Relaxed structures: Fm-3m Rh(100) on P-421c Pd4S(100)

4 cells of Rh(100) on 1 of Pd4S(100), with [01-1] along [010]; the film is strained by +4.3% and −4.3% in the plane and −0.1% along its normal. The learned potential PET-MAD placed the film on the substrate, for up to three pairs of terminations. DFT then relaxed up to 6 Å on each side of the interface, with the rest of the substrate held and the rest of the film rigid, and the same atoms of each slab alone.

The interface (20 Pd, 28 Rh and 5 S atoms), relaxed in r2SCAN+rVV10:
53
Lattice="5.1356 0 0 0 5.5993 0 0 0 38.4" pbc="T T F"
S 2.715 3.043 6.813
Pd 3.873 4.874 7.693
Pd 4.485 2.087 7.912
Pd 1.921 1.226 8.091
Pd 1.306 4.008 8.364
S 0.151 0.277 9.23
Pd 3.543 3.659 10.066
Pd 3.391 0.851 10.498
Pd 0.799 2.11 10.652
Pd 1.077 4.847 11.082
S 2.591 2.806 11.924
Pd 3.944 4.717 12.614
Pd 4.378 1.918 13.048
Pd 1.81 0.882 13.232
Pd 1.355 3.692 13.65
S 0.005 0.011 14.353
Pd 3.714 3.657 15.181
Pd 3.347 0.767 15.614
Pd 0.773 2.026 15.881
Pd 1.061 4.843 16.195
S 2.755 2.602 16.936
Pd 4.007 4.358 17.986
Pd 4.29 1.462 18.2
Pd 1.693 0.745 18.397
Pd 1.423 3.555 18.505
Rh 0.236 5.093 20.335
Rh 0.266 2.243 20.442
Rh 2.856 2.25 20.412
Rh 2.837 5.038 20.387
Rh 1.548 0.846 22.233
Rh 1.552 3.675 22.229
Rh 4.119 3.666 22.229
Rh 4.11 0.843 22.252
Rh 0.266 2.259 24.129
Rh 2.832 2.259 24.121
Rh 0.266 5.056 24.131
Rh 2.833 5.053 24.138
Rh 1.549 0.857 26.018
Rh 4.117 0.857 26.018
Rh 1.549 3.657 26.018
Rh 4.117 3.657 26.018
Rh 0.266 2.258 27.911
Rh 2.833 2.258 27.911
Rh 0.266 5.057 27.911
Rh 2.833 5.057 27.911
Rh 1.55 0.855 29.794
Rh 4.118 0.855 29.794
Rh 1.55 3.655 29.794
Rh 4.118 3.655 29.794
Rh 0.271 2.254 31.607
Rh 2.838 2.254 31.607
Rh 0.271 5.054 31.607
Rh 2.838 5.054 31.607

The slab of P-421c Pd4S(100) alone (20 Pd and 5 S atoms), relaxed in r2SCAN+rVV10:
25
Lattice="5.1356 0 0 0 5.5993 0 0 0 25.6" pbc="T T F"
S 2.715 3.043 6.881
Pd 3.873 4.874 7.762
Pd 4.485 2.087 7.98
Pd 1.921 1.226 8.159
Pd 1.306 4.008 8.433
S 0.151 0.277 9.299
Pd 3.543 3.659 10.135
Pd 3.391 0.851 10.566
Pd 0.799 2.11 10.72
Pd 1.077 4.847 11.15
S 2.591 2.806 11.993
Pd 3.944 4.717 12.682
Pd 4.378 1.918 13.117
Pd 1.81 0.882 13.301
Pd 1.353 3.72 13.731
S 5.115 5.59 14.429
Pd 3.384 2.889 15.473
Pd 3.129 0.059 15.577
Pd 0.794 1.732 15.776
Pd 0.604 4.481 16.311
S 2.272 2.47 17.472
Pd 4.184 1.348 17.868
Pd 3.515 4.271 17.999
Pd 1.541 0.482 18.289
Pd 0.818 3.456 18.801

The strained slab of Fm-3m Rh(100) alone (28 Rh atoms), relaxed in r2SCAN+rVV10:
28
Lattice="5.1356 0 0 0 5.5993 0 0 0 25.6" pbc="T T F"
Rh 0.282 2.256 7.211
Rh 2.85 2.257 7.21
Rh 0.282 5.055 7.211
Rh 2.849 5.055 7.212
Rh 1.561 0.857 9.026
Rh 4.129 0.858 9.024
Rh 1.562 3.657 9.027
Rh 4.13 3.657 9.025
Rh 0.276 2.258 10.91
Rh 2.844 2.257 10.912
Rh 0.276 5.058 10.911
Rh 2.845 5.058 10.911
Rh 1.56 0.859 12.801
Rh 4.128 0.859 12.801
Rh 1.56 3.658 12.801
Rh 4.128 3.658 12.801
Rh 0.277 2.259 14.694
Rh 2.845 2.259 14.694
Rh 0.277 5.059 14.694
Rh 2.845 5.059 14.694
Rh 1.562 0.857 16.577
Rh 4.13 0.857 16.577
Rh 1.562 3.656 16.577
Rh 4.13 3.656 16.577
Rh 0.282 2.256 18.39
Rh 2.85 2.256 18.39
Rh 0.282 5.055 18.39
Rh 2.85 5.055 18.39

The interface (20 Pd, 28 Rh and 5 S atoms), relaxed in r2SCAN+rVV10:
53
Lattice="5.1356 0 0 0 5.5993 0 0 0 38.4" pbc="T T F"
Pd 3.388 5.065 6.998
Pd 4.132 2.45 7.4
Pd 0.961 4.241 7.694
Pd 1.669 1.624 7.809
S 4.918 0.487 8.223
Pd 3.116 3.959 9.418
Pd 3.356 1.111 9.896
Pd 0.556 2.837 10.17
Pd 0.802 5.594 10.234
S 2.556 2.82 11.292
Pd 3.944 4.717 11.971
Pd 4.378 1.918 12.405
Pd 1.81 0.882 12.589
Pd 1.376 3.682 13.024
S 0.004 5.569 13.773
Pd 3.816 3.778 14.669
Pd 3.27 0.944 14.924
Pd 0.69 1.852 15.128
Pd 1.266 4.699 15.645
S 2.479 2.735 16.23
Pd 4.191 5.334 17.161
Pd 4.535 2.678 17.427
Pd 1.781 0.999 17.839
Pd 1.947 3.821 18.168
S 4.633 0.961 18.959
Rh 3.276 2.396 20.128
Rh 3.285 5.167 20.143
Rh 0.74 2.424 20.183
Rh 0.755 5.158 20.166
Rh 4.58 3.797 22.043
Rh 2.017 0.98 22.07
Rh 4.577 1.003 22.064
Rh 2.021 3.778 22.098
Rh 0.728 2.385 23.938
Rh 3.301 2.378 23.944
Rh 0.729 5.191 23.937
Rh 3.3 5.194 23.942
Rh 2.014 0.988 25.835
Rh 4.581 0.988 25.835
Rh 2.014 3.787 25.835
Rh 4.581 3.787 25.835
Rh 0.73 2.388 27.728
Rh 3.298 2.388 27.728
Rh 0.73 5.188 27.728
Rh 3.298 5.188 27.728
Rh 2.015 0.986 29.61
Rh 4.583 0.986 29.61
Rh 2.015 3.786 29.61
Rh 4.583 3.786 29.61
Rh 0.735 2.385 31.424
Rh 3.303 2.385 31.424
Rh 0.735 5.184 31.424
Rh 3.303 5.184 31.424

The slab of P-421c Pd4S(100) alone (20 Pd and 5 S atoms), relaxed in r2SCAN+rVV10:
25
Lattice="5.1356 0 0 0 5.5993 0 0 0 25.6" pbc="T T F"
Pd 3.388 5.065 6.887
Pd 4.132 2.45 7.289
Pd 0.961 4.241 7.583
Pd 1.669 1.624 7.698
S 4.918 0.487 8.111
Pd 3.116 3.959 9.307
Pd 3.356 1.111 9.785
Pd 0.556 2.837 10.058
Pd 0.802 5.594 10.123
S 2.556 2.82 11.181
Pd 3.944 4.717 11.86
Pd 4.378 1.918 12.294
Pd 1.81 0.882 12.478
Pd 1.376 3.682 12.913
S 5.133 5.597 13.641
Pd 3.697 3.622 14.427
Pd 3.343 0.799 14.881
Pd 0.791 1.967 15.031
Pd 1.108 4.744 15.435
S 2.662 2.65 16.323
Pd 3.901 4.534 17.044
Pd 4.484 1.696 17.402
Pd 1.882 0.793 17.59
Pd 1.291 3.618 17.916
S 0.078 5.465 18.68
